Relaxed structures from a DFT study of an O vacancy near the interface of Al2O3 on cation-terminated In0.5Ga0.5As(001)

They can include metastable forms and reference structures, such as a clean host or a free molecule. Learned potentials proposed many of the starting structures, and made any amorphous part.

A reaction's end (Al58As48Ga28H3In28O97, charge +1), relaxed in r2SCAN:
262
Lattice="11.849 0 0 0 11.7451 0 0.4268 0.5867 31.418" pbc="T T T"
In 6.527 5.638 0.023
In 0.476 0.108 0.07
Ga 9.094 3.137 0.117
O 7.927 10.623 0.137
Ga 2.661 3.352 0.237
In 11.45 6.589 0.286
In 6.154 0.054 0.475
Ga 2.917 9.152 0.857
Ga 9.002 9.29 0.882
As 4.394 4.752 1.518
As 7.66 1.815 1.669
As 10.263 4.71 1.668
As 7.547 7.48 1.744
As 1.699 1.686 1.809
As 1.559 7.463 1.84
As 10.578 10.792 1.903
As 4.432 10.619 1.997
In 0.065 3.22 3.132
In 5.937 3.279 3.087
Ga 9.041 0.375 3.239
Ga 3.123 6.087 3.205
Ga 8.896 6.084 3.25
In 6.015 8.968 3.295
In 0.106 9.118 3.334
Ga 3.024 0.358 3.384
As 1.709 4.636 4.639
As 7.657 10.545 4.627
As 4.48 1.8 4.715
As 10.33 1.845 4.724
As 7.539 4.637 4.696
As 4.355 7.596 4.74
As 10.315 7.574 4.679
As 1.713 10.559 4.793
In 6.058 0.251 6.138
In 0.117 6.13 6.125
Ga 8.979 9.079 6.138
In 11.913 0.314 6.172
Ga 3.06 3.219 6.163
Ga 8.942 3.237 6.191
In 5.998 6.141 6.182
Ga 3.051 9.091 6.234
As 7.613 1.733 7.646
As 1.694 1.759 7.633
As 4.404 4.674 7.646
As 10.346 4.691 7.622
As 1.674 7.605 7.645
As 7.606 7.634 7.621
As 10.329 10.549 7.615
As 4.445 10.563 7.643
Ga 3.058 0.283 9.09
Ga 8.982 0.263 9.1
In 6.013 3.211 9.109
In 11.931 3.213 9.108
Ga 3.048 6.141 9.096
Ga 8.989 6.167 9.074
In 6.014 9.083 9.123
In 11.914 9.082 9.097
As 7.629 4.705 10.549
As 1.669 10.561 10.543
As 4.413 1.746 10.571
As 10.351 1.722 10.577
As 1.669 4.709 10.565
As 4.424 7.578 10.571
As 10.345 7.595 10.58
As 7.624 10.545 10.577
In 6.056 0.31 12.029
Ga 3.036 3.236 11.993
Ga 8.997 3.237 12.004
Ga 3.011 9.049 11.964
Ga 8.968 9.05 12.03
In 11.944 0.259 12.072
In 6.054 6.15 12.072
In 11.945 6.152 12.087
As 4.401 10.512 13.356
As 1.662 1.827 13.483
As 7.641 1.82 13.489
As 10.368 4.644 13.546
As 4.42 4.661 13.483
As 1.674 7.656 13.549
As 10.321 10.492 13.5
As 7.661 7.595 13.577
Ga 3.077 0.278 14.742
Ga 9.002 0.303 14.887
Ga 3.061 6.13 14.922
In 5.994 9.148 14.889
In 5.977 3.2 14.999
In 11.938 3.22 15.105
Ga 9.03 6.072 15.055
In 11.815 9 15.064
As 1.615 10.711 16.208
As 4.507 1.477 16.326
As 7.476 10.769 16.304
As 4.502 7.573 16.372
As 10.373 1.59 16.506
As 7.658 4.544 16.516
As 1.783 4.715 16.482
As 10.393 7.439 16.68
Ga 2.911 9.067 17.402
Ga 8.776 9.116 17.49
Ga 3.083 2.917 17.617
In 6.432 6.454 17.756
In 0.433 0.491 18.018
Ga 8.882 2.838 17.999
O 1.546 8.009 18.153
In 6.097 0.403 18.256
In 0.512 6.194 18.291
O 7.392 8.168 18.383
O 1.647 2.12 18.586
O 7.848 1.521 18.934
O 4.347 3.346 18.948
H 9.642 3.715 19.032
O 2.829 10.038 19.09
O 8.771 10.17 19.127
O 3.387 6.05 19.52
O 4.37 0.716 19.614
Al 1.375 8.998 19.581
Al 7.239 9.313 19.737
O 5.742 10.253 19.669
O 0.779 4.635 19.766
Al 4.593 4.861 19.771
O 6.096 5.836 19.765
O 11.522 9.329 19.834
O 11.684 11.755 19.963
Al 1.188 2.963 20.061
Al 10.223 10.635 20.119
Al 4.066 10.798 20.137
O 11.827 6.96 20.481
Al 4.399 2.27 20.563
Al 8.029 1.511 20.743
O 11.5 2.497 20.796
O 6.297 2.257 20.926
Al 3.136 6.843 21.003
O 2.288 8.342 20.954
O 9.602 0.518 21.126
O 2.633 2.952 21.089
Al 0.516 5.521 21.246
O 7.238 8.236 21.186
Al 6.222 6.753 21.292
Al 11.042 8.33 21.34
O 4.776 4.077 21.383
O 9.646 9.554 21.427
O 8.587 3.136 21.515
Al 11.46 0.845 21.622
O 3.227 10.639 21.806
Al 10.333 3.274 21.909
Al 6.735 3.751 21.922
O 7.363 11.977 21.928
O 2.177 5.687 22.025
O 4.595 6.96 21.985
O 4.326 1.25 22.18
O 11.01 4.887 22.208
O 1.281 0.935 22.376
Al 3.128 4.098 22.428
O 6.929 5.524 22.382
O 9.92 7.381 22.489
Al 8.546 8.579 22.481
O 0.362 9.053 22.528
Al 2.176 9.274 22.466
Al 6.006 1.149 22.604
Al 9.001 11.545 22.796
Al 2.906 12.132 22.797
O 10.881 11.461 23.068
O 11.054 2.324 23.232
O 6.513 2.771 23.39
Al 10.231 5.923 23.459
O 1.666 3.748 23.604
O 2.92 8.143 23.642
O 4.232 4.772 23.733
O 8.563 10.022 23.657
Al 1.074 2.065 23.78
Al 3.803 6.579 23.837
O 7.636 7.777 23.842
Al 11.8 10.202 23.822
O 8.852 1.222 23.936
Al 6.893 6.234 24.039
O 1.78 10.355 24.078
O 6.188 0.516 24.38
O 2.821 1.271 24.36
O 11.751 6.367 24.425
Al 7.358 1.828 24.603
Al 1.2 5.115 24.693
O 5.319 6.972 24.683
Al 10.348 1.677 24.869
H 9.13 6.702 25.017
O 6.894 4.861 25.145
Al 2.449 9.044 25.09
Al 8.084 9.072 25.078
O 12.122 1.472 25.233
Al 5.14 4.434 25.205
O 2.632 5.981 25.221
O 11.006 9.452 25.232
O 6.345 9.615 25.401
O 9.303 7.496 25.637
Al 8.607 4.198 25.674
Al 11.556 7.741 25.686
O 10.274 3.374 25.754
Al 3.691 1.404 25.892
Al 6.081 11.295 25.854
O 4.719 2.903 25.971
Al 5.4 8.241 25.965
O 7.856 2.585 26.064
O 1.314 8.33 26.205
O 3.748 8.827 26.233
O 9.761 12.229 26.237
O 1.065 4.322 26.281
O 4.571 11.772 26.566
O 8.616 9.676 26.69
Al 10.301 10.491 26.706
Al 0.75 1.03 26.835
O 4.605 5.297 26.792
Al 2.661 5.113 26.973
O 12.103 11.148 27.033
O 2.403 1.472 27.132
Al 11.467 3.652 27.067
O 11.164 6.638 27.059
O 6.611 7.468 27.052
Al 9.416 6.62 27.203
O 6.96 12.085 27.2
O 8.756 5.025 27.278
Al 8.49 1.282 27.352
Al 2.627 8.106 27.587
Al 4.885 3.633 27.736
O 11.559 2.06 27.849
O 1.95 6.454 27.95
Al 5.644 6.302 28.08
Al 7.643 8.836 28.056
O 3.138 3.815 28.154
O 10.828 9.45 28.221
O 4.207 7.519 28.332
O 6.294 4.589 28.44
O 6.048 9.674 28.407
Al 5.43 12.097 28.384
O 4.926 2.081 28.5
O 8.831 2.642 28.54
Al 12.152 6.212 28.458
O 8.864 7.462 28.551
Al 12.225 10.414 28.616
Al 8.029 4.181 28.737
O 11.767 4.502 28.654
O 1.974 9.518 28.674
Al 3.092 1.948 28.769
O 9.271 12.035 28.787
Al 10.572 1.42 29.224
O 3.723 11.891 29.157
Al 5.195 8.526 29.411
Al 10.011 8.498 29.502
O 8.446 9.523 29.519
O 6.195 7.081 29.712
O 11.456 7.187 29.681
O 11.778 11.781 29.7
Al 3.032 10.459 29.765
Al 8.12 11.182 29.805
O 6.544 12.005 29.835
O 1.723 2.151 29.901
Al 0.636 3.55 30.021
O 8.326 4.734 30.433
O 10.897 2.689 30.555
H 4.104 3.31 30.646
O 4.171 9.334 30.559
O 1.488 4.691 31.037
O 10.483 8.823 31.201
O 2.14 10.762 31.243

A reaction's end (Al58As48Ga28H3In28O97, charge +1), relaxed in r2SCAN:
262
Lattice="11.849 0 0 0 11.7451 0 0.4268 0.5867 31.418" pbc="T T T"
In 0.481 0.047 0.036
Ga 9.109 3.102 0.129
O 7.925 10.521 0.067
Ga 2.66 3.294 0.246
In 11.44 6.562 0.284
In 6.172 11.708 0.416
Ga 2.948 9.07 0.774
Ga 8.999 9.218 0.856
As 4.396 4.701 1.51
As 7.653 1.746 1.632
As 10.273 4.672 1.673
As 7.536 7.416 1.715
As 1.69 1.62 1.8
As 1.576 7.421 1.81
As 4.439 10.548 1.942
As 10.573 10.731 1.871
In 0.074 3.172 3.129
In 5.945 3.22 3.07
Ga 9.043 0.321 3.219
Ga 3.128 6.049 3.196
Ga 8.891 6.039 3.24
In 6.019 8.919 3.274
In 0.119 9.078 3.313
Ga 3.031 0.293 3.356
As 1.711 4.602 4.631
As 7.654 10.504 4.614
As 4.477 1.749 4.695
As 10.324 1.802 4.709
As 7.534 4.593 4.685
As 10.317 7.54 4.66
As 4.357 7.561 4.731
As 1.715 10.519 4.783
In 6.061 0.218 6.132
In 0.116 6.101 6.119
Ga 8.985 9.047 6.129
In 11.916 0.283 6.165
Ga 3.064 3.182 6.153
Ga 8.942 3.202 6.185
In 6 6.106 6.177
Ga 3.054 9.058 6.232
As 1.691 1.737 7.63
As 7.609 1.709 7.645
As 4.402 4.647 7.643
As 10.342 4.665 7.618
As 1.67 7.581 7.643
As 7.606 7.609 7.616
As 4.443 10.539 7.642
As 10.327 10.525 7.612
Ga 8.983 0.247 9.104
Ga 3.059 0.267 9.094
In 6.015 3.194 9.115
In 11.933 3.198 9.112
Ga 3.047 6.124 9.099
Ga 8.99 6.149 9.078
In 6.018 9.065 9.125
In 11.916 9.066 9.102
As 4.409 1.737 10.58
As 10.346 1.714 10.585
As 1.664 4.703 10.573
As 7.625 4.697 10.557
As 4.42 7.57 10.578
As 10.342 7.585 10.588
As 7.619 10.537 10.583
As 1.666 10.554 10.551
In 6.055 0.308 12.044
Ga 3.033 3.236 12.007
Ga 8.996 3.238 12.019
Ga 8.968 9.049 12.04
Ga 3.012 9.05 11.98
In 11.945 0.26 12.086
In 6.052 6.149 12.085
In 11.946 6.152 12.105
As 4.395 10.52 13.379
As 1.655 1.837 13.5
As 7.633 1.829 13.506
As 4.411 4.669 13.502
As 10.317 10.499 13.514
As 10.362 4.653 13.566
As 7.654 7.604 13.59
As 1.672 7.665 13.57
Ga 3.074 0.296 14.767
Ga 9.001 0.317 14.905
In 5.992 9.156 14.915
In 5.97 3.215 15.022
Ga 3.06 6.145 14.954
In 11.937 3.238 15.133
Ga 9.025 6.093 15.076
In 11.815 9.019 15.088
As 1.606 10.741 16.234
As 7.469 10.792 16.323
As 4.489 1.509 16.361
As 4.505 7.588 16.41
As 10.363 1.611 16.531
As 7.643 4.577 16.539
As 1.768 4.748 16.518
As 10.385 7.465 16.705
Ga 2.907 9.093 17.424
Ga 8.772 9.149 17.519
Ga 3.078 2.966 17.66
In 6.438 6.481 17.82
Ga 8.87 2.881 18.014
In 0.438 0.539 18.052
O 1.539 8.039 18.171
In 6.096 0.439 18.278
In 0.496 6.231 18.343
O 7.4 8.198 18.428
O 1.629 2.184 18.628
O 7.81 1.598 18.969
O 4.354 3.402 18.983
H 9.637 3.746 19.051
O 2.823 10.076 19.104
O 8.76 10.22 19.147
O 4.378 0.762 19.644
O 3.421 6.115 19.568
Al 1.368 9.027 19.6
O 5.739 10.292 19.686
O 0.755 4.712 19.833
Al 4.61 4.915 19.816
O 6.129 5.87 19.846
Al 7.236 9.354 19.771
O 11.514 9.392 19.825
O 11.658 11.834 19.993
Al 1.165 3.038 20.104
Al 10.217 10.698 20.13
Al 4.062 10.837 20.149
O 11.815 7.022 20.499
Al 4.374 2.325 20.587
Al 8.005 1.614 20.774
O 11.466 2.598 20.839
O 6.275 2.352 20.995
O 2.291 8.374 20.967
O 9.575 0.597 21.14
O 2.632 3.019 21.1
Al 3.144 6.881 21.067
O 7.234 8.289 21.234
Al 0.472 5.595 21.329
Al 11.024 8.387 21.337
O 4.766 4.154 21.435
Al 6.221 6.803 21.376
O 9.644 9.617 21.442
Al 11.423 0.941 21.648
O 8.559 3.224 21.586
O 3.227 10.674 21.81
O 7.332 12.072 21.936
Al 10.316 3.395 21.983
Al 6.717 3.851 22.005
O 2.165 5.725 22.057
O 4.597 7.029 22.058
O 4.286 1.307 22.198
O 10.959 5.005 22.314
O 1.262 0.985 22.373
Al 3.137 4.166 22.448
O 6.903 5.618 22.527
O 9.917 7.45 22.509
Al 8.552 8.629 22.502
O 0.355 9.119 22.497
Al 2.171 9.308 22.47
Al 5.965 1.226 22.607
Al 8.965 11.627 22.777
Al 2.876 12.15 22.802
O 10.838 11.528 23.102
O 11.053 2.367 23.25
O 6.445 2.854 23.48
O 1.723 3.753 23.632
O 8.457 10.123 23.604
Al 10.267 6.151 23.668
O 2.88 8.185 23.674
Al 1.08 2.092 23.794
O 4.253 4.841 23.781
Al 11.777 10.244 23.795
O 8.827 1.289 23.939
O 7.684 7.825 23.918
Al 3.823 6.664 23.964
O 1.753 10.429 24.044
H 9.17 4.832 24.115
Al 6.781 6.389 24.207
O 11.948 6.363 24.342
O 6.151 0.544 24.37
O 2.803 1.272 24.373
Al 7.327 1.834 24.621
Al 1.292 5.114 24.721
Al 10.358 1.657 24.854
O 5.271 7.132 24.852
Al 7.884 9.23 24.988
Al 2.401 9.14 25.085
O 12.126 1.467 25.235
Al 5.225 4.317 25.15
O 6.949 4.908 25.177
O 11.014 9.43 25.174
O 2.682 6.009 25.316
O 9.73 6.981 25.279
O 6.227 9.665 25.427
Al 11.546 7.662 25.615
Al 8.607 4.119 25.704
O 10.285 3.338 25.768
Al 6.014 11.339 25.843
Al 3.654 1.404 25.896
O 4.765 2.825 25.965
O 7.83 2.55 26.102
O 1.29 8.321 26.158
O 9.748 12.162 26.2
O 1.117 4.302 26.299
Al 5.323 8.376 26.342
O 3.654 9.065 26.265
O 8.67 9.499 26.547
Al 10.331 10.413 26.622
O 4.545 11.809 26.606
Al 0.746 1.012 26.837
O 4.694 5.188 26.755
O 6.789 7.343 26.944
Al 2.732 5.118 27.001
Al 9.54 6.541 26.976
O 12.12 11.119 26.995
O 2.39 1.488 27.147
Al 11.502 3.635 27.068
O 11.298 6.606 27.072
O 6.952 12.051 27.185
Al 8.503 1.209 27.338
O 8.851 4.961 27.257
Al 2.576 8.123 27.487
Al 4.937 3.583 27.717
O 11.553 2.033 27.846
Al 5.801 6.176 27.922
Al 7.736 8.661 27.921
O 2.038 6.461 28.012
O 4.357 7.509 27.957
O 6.05 9.447 28.118
O 3.195 3.803 28.167
O 10.812 9.441 28.185
O 6.404 4.49 28.374
O 8.998 7.376 28.37
Al 5.404 12.114 28.361
O 8.908 2.567 28.542
Al 12.223 6.179 28.477
O 4.95 2.074 28.555
O 1.945 9.485 28.644
Al 12.207 10.398 28.587
Al 8.131 4.133 28.715
O 11.812 4.469 28.666
Al 3.097 1.953 28.781
O 9.251 11.959 28.767
O 3.714 11.873 29.14
Al 10.52 1.413 29.202
Al 5.21 8.416 29.266
Al 10.04 8.406 29.428
O 8.393 9.38 29.429
O 6.147 6.953 29.617
O 11.505 7.16 29.681
Al 3.034 10.416 29.698
Al 8.114 11.047 29.74
O 11.761 11.759 29.676
O 6.502 11.809 29.781
O 1.728 2.123 29.908
Al 0.633 3.511 30.038
O 8.361 4.692 30.416
O 4.181 9.235 30.407
O 10.894 2.655 30.561
H 4.108 3.252 30.662
O 1.492 4.645 31.057
O 10.45 8.765 31.145
O 2.17 10.702 31.196
In 6.931 6.16 31.391

A reaction's end (Al58As48Ga28H3In28O97, charge +1), relaxed in r2SCAN:
262
Lattice="11.849 0 0 0 11.7451 0 0.4268 0.5867 31.418" pbc="T T T"
In 0.489 0.093 0.077
Ga 9.114 3.141 0.098
O 7.992 10.658 0.069
Ga 2.739 3.307 0.294
In 11.453 6.623 0.32
In 6.195 0.05 0.412
Ga 2.947 9.156 0.846
Ga 9.014 9.305 0.851
As 4.434 4.755 1.524
As 7.675 1.81 1.649
As 10.275 4.709 1.665
As 7.562 7.486 1.722
As 1.716 1.656 1.834
As 1.586 7.474 1.844
As 10.589 10.784 1.91
As 4.47 10.63 1.967
In 0.08 3.215 3.122
In 5.961 3.267 3.084
Ga 9.048 0.373 3.233
Ga 3.138 6.084 3.202
Ga 8.902 6.087 3.238
In 6.026 8.966 3.278
In 0.119 9.114 3.341
Ga 3.05 0.334 3.388
As 1.717 4.634 4.633
As 7.663 10.542 4.622
As 4.492 1.795 4.714
As 10.337 1.845 4.718
As 7.55 4.637 4.691
As 4.367 7.598 4.734
As 10.321 7.57 4.677
As 1.728 10.55 4.8
In 6.063 0.244 6.136
In 0.12 6.122 6.121
Ga 8.982 9.076 6.133
In 11.918 0.312 6.164
Ga 3.065 3.213 6.157
Ga 8.948 3.235 6.187
In 6.002 6.137 6.175
Ga 3.058 9.08 6.239
As 7.615 1.732 7.643
As 1.693 1.758 7.631
As 4.404 4.674 7.641
As 10.346 4.688 7.623
As 1.673 7.599 7.646
As 7.605 7.631 7.619
As 10.331 10.548 7.61
As 4.446 10.56 7.645
Ga 3.053 0.28 9.088
Ga 8.98 0.26 9.096
In 6.009 3.207 9.104
In 11.926 3.207 9.108
Ga 3.044 6.135 9.095
Ga 8.983 6.163 9.073
In 6.01 9.076 9.122
In 11.908 9.077 9.094
As 1.66 10.559 10.542
As 4.405 1.746 10.57
As 10.341 1.72 10.58
As 1.661 4.707 10.565
As 7.618 4.704 10.55
As 4.414 7.575 10.575
As 10.333 7.594 10.58
As 7.617 10.542 10.574
In 6.046 0.306 12.022
Ga 3.025 3.236 11.994
Ga 8.98 3.234 12.006
Ga 2.997 9.046 11.965
Ga 8.952 9.045 12.03
In 11.931 0.253 12.072
In 6.04 6.146 12.076
In 11.932 6.149 12.084
As 4.391 10.51 13.353
As 1.649 1.826 13.481
As 7.618 1.818 13.492
As 10.348 4.648 13.544
As 4.401 4.662 13.493
As 10.303 10.487 13.501
As 7.64 7.595 13.585
As 1.653 7.655 13.553
Ga 3.068 0.277 14.733
Ga 8.978 0.294 14.882
Ga 3.038 6.133 14.93
In 5.968 9.143 14.901
In 5.951 3.193 15.007
In 11.916 3.22 15.095
Ga 9.01 6.072 15.061
In 11.781 8.986 15.069
As 1.596 10.706 16.187
As 4.467 1.48 16.341
As 7.454 10.768 16.311
As 4.462 7.58 16.388
As 10.351 1.589 16.492
As 7.635 4.541 16.519
As 1.751 4.715 16.487
As 10.37 7.427 16.699
Ga 2.86 9.071 17.423
Ga 8.737 9.098 17.493
Ga 3.037 2.923 17.634
In 6.393 6.444 17.753
In 0.439 0.51 17.975
Ga 8.871 2.84 17.99
O 1.489 8.014 18.167
In 6.069 0.407 18.262
In 0.508 6.174 18.326
O 7.348 8.16 18.383
O 1.58 2.162 18.619
O 7.848 1.509 18.921
O 4.305 3.353 18.952
H 9.644 3.696 19.031
O 2.747 10.057 19.096
O 8.726 10.144 19.144
O 3.311 6.036 19.534
O 4.334 0.723 19.607
Al 1.308 8.982 19.607
O 5.673 10.232 19.647
Al 7.176 9.306 19.735
O 0.678 4.66 19.835
Al 4.542 4.868 19.78
O 6.038 5.85 19.761
O 11.443 9.337 19.848
O 11.672 11.765 19.925
Al 1.129 2.998 20.108
Al 10.181 10.647 20.089
Al 4.011 10.806 20.122
O 11.841 7.024 20.536
Al 4.373 2.278 20.566
Al 8.015 1.514 20.726
O 6.281 2.257 20.901
O 11.463 2.529 20.93
Al 3.08 6.842 21.018
O 2.275 8.364 20.962
O 9.616 0.498 21.125
O 2.588 2.952 21.11
O 7.212 8.234 21.191
Al 0.431 5.561 21.327
Al 6.188 6.746 21.3
O 4.738 4.065 21.379
Al 11.01 8.374 21.388
Al 11.459 0.836 21.541
O 8.566 3.119 21.518
O 9.6 9.682 21.509
O 3.19 10.671 21.796
O 7.306 11.901 21.802
Al 6.72 3.737 21.916
Al 10.273 3.338 22.035
O 2.132 5.693 22.047
O 4.557 6.95 21.978
O 4.31 1.254 22.17
O 10.921 4.962 22.286
O 1.221 0.947 22.409
Al 3.091 4.109 22.436
O 6.895 5.506 22.369
O 9.905 7.432 22.506
Al 8.498 8.558 22.508
O 0.347 9.165 22.507
Al 2.178 9.299 22.47
Al 5.998 1.114 22.572
Al 8.905 11.372 22.66
Al 2.883 12.157 22.796
O 10.871 11.552 23.227
O 10.963 2.47 23.444
O 6.52 2.731 23.36
O 1.638 3.772 23.631
Al 10.113 6.022 23.63
O 2.897 8.14 23.626
O 4.201 4.766 23.727
O 8.54 9.96 23.691
O 8.784 1.05 23.79
Al 1.083 2.092 23.828
Al 3.801 6.586 23.832
O 7.648 7.712 23.856
Al 11.849 10.233 23.873
Al 6.904 6.186 24.047
O 1.813 10.362 24.097
O 6.19 0.492 24.332
O 2.815 1.306 24.354
O 11.754 6.369 24.442
Al 7.403 1.79 24.543
Al 10.399 1.082 24.552
Al 1.22 5.168 24.724
O 5.32 6.956 24.668
H 10.783 3.461 24.948
O 6.833 4.822 25.147
Al 8.208 8.939 25.122
Al 2.427 9.003 25.099
O 12.108 1.36 25.204
Al 5.095 4.439 25.207
O 2.66 6.021 25.236
O 11.048 9.526 25.257
O 6.404 9.577 25.4
O 9.524 7.515 25.54
Al 8.593 4.285 25.564
Al 11.452 7.737 25.709
O 10.439 3.739 25.824
Al 6.125 11.261 25.806
Al 3.71 1.394 25.887
O 8.061 2.576 25.927
Al 5.421 8.236 25.941
O 4.719 2.9 25.974
O 9.775 12.128 26.13
O 1.281 8.315 26.216
O 3.752 8.808 26.215
O 1.177 4.306 26.301
O 4.612 11.761 26.534
O 8.64 9.648 26.721
Al 10.32 10.449 26.745
Al 0.751 1.026 26.831
O 4.606 5.293 26.805
Al 2.705 5.123 27.014
O 6.634 7.448 27.027
O 2.412 1.468 27.121
Al 9.429 6.624 27.067
O 11.198 6.55 27.086
O 12.102 11.161 27.09
O 7.002 12.126 27.117
Al 11.61 3.724 27.172
O 8.709 5.042 27.212
Al 8.56 1.282 27.258
Al 2.635 8.106 27.582
Al 4.907 3.625 27.744
O 11.56 2.081 27.818
O 1.983 6.459 27.983
Al 7.671 8.795 28.049
Al 5.67 6.298 28.068
O 3.172 3.808 28.195
O 10.868 9.416 28.239
O 4.236 7.525 28.321
Al 5.469 12.087 28.332
O 6.311 4.581 28.437
O 6.085 9.672 28.39
O 4.955 2.064 28.481
O 8.873 2.636 28.485
Al 12.182 6.234 28.489
O 8.908 7.432 28.482
Al 8.063 4.188 28.68
O 11.879 4.511 28.742
O 1.993 9.515 28.68
Al 0.39 10.409 28.653
O 9.322 12.011 28.689
Al 3.12 1.932 28.765
O 3.759 11.878 29.13
Al 10.583 1.433 29.205
Al 5.224 8.531 29.394
Al 10.026 8.449 29.487
O 8.469 9.486 29.519
O 6.234 7.088 29.692
O 11.474 7.177 29.718
Al 8.17 11.165 29.736
O 11.768 11.786 29.723
Al 3.065 10.456 29.753
O 6.598 11.998 29.774
O 1.75 2.122 29.904
Al 0.701 3.536 30.099
O 8.358 4.722 30.394
O 10.92 2.689 30.554
O 4.204 9.334 30.552
H 4.163 3.227 30.706
O 1.559 4.642 31.131
O 10.494 8.824 31.192
O 2.168 10.761 31.229
In 6.989 6.214 31.411
